Relaxed point defects in InHf4S8 (R-3m)

Each is one defect in a periodic cell, named by the atoms that it adds and removes. Nearby atoms may have rearranged, and its site needn't be the most stable one. Unless it was free, the lattice is the bulk crystal's, which may come from another functional.

One In vacancy (Hf16In3S32), relaxed in r2SCAN+rVV10:
51
Lattice="-7.1994 -4.1566 7.3518 0 8.3132 7.3518 -7.1994 4.1566 -7.3518" pbc="T T T"
S -9.029 3.1 -5.194
S -5.37 3.1 -5.194
S -7.199 6.269 -5.194
Hf -3.6 2.078 -3.676
S -7.199 4.157 -2.285
In -7.199 0 0
In -3.6 6.235 0
S -8.976 -1.054 2.226
S -5.423 -1.054 2.226
S -10.772 2.094 2.194
S -7.199 2.083 2.194
S -3.626 2.094 2.194
S -12.6 5.223 2.226
S -8.995 5.193 2.194
S -5.404 5.193 2.194
S -1.799 5.223 2.226
S -10.823 8.301 2.226
S -7.199 8.282 2.194
S -3.575 8.301 2.226
Hf -12.61 1.033 3.585
Hf -1.789 1.033 3.585
Hf -7.199 10.404 3.585
Hf -3.6 -2.078 3.676
Hf -8.998 1.041 3.676
Hf -5.401 1.041 3.676
Hf -10.797 4.157 3.676
Hf -7.199 4.157 3.676
Hf -3.602 4.157 3.676
Hf 0 4.157 3.676
Hf -8.998 7.272 3.676
Hf -5.401 7.272 3.676
Hf -7.199 -2.091 3.767
Hf -12.61 7.28 3.767
Hf -1.789 7.28 3.767
S -10.823 0.013 5.126
S -3.575 0.013 5.126
S -12.6 3.09 5.126
S -1.799 3.09 5.126
S -8.976 9.367 5.126
S -5.423 9.367 5.126
S -7.199 0.031 5.158
S -8.995 3.12 5.157
S -5.404 3.12 5.157
S -10.772 6.219 5.158
S -7.199 6.23 5.157
S -3.626 6.219 5.158
In -3.6 2.078 7.352
S -7.199 4.157 9.637
S -7.199 2.044 12.546
S -9.029 5.213 12.546
S -5.37 5.213 12.546
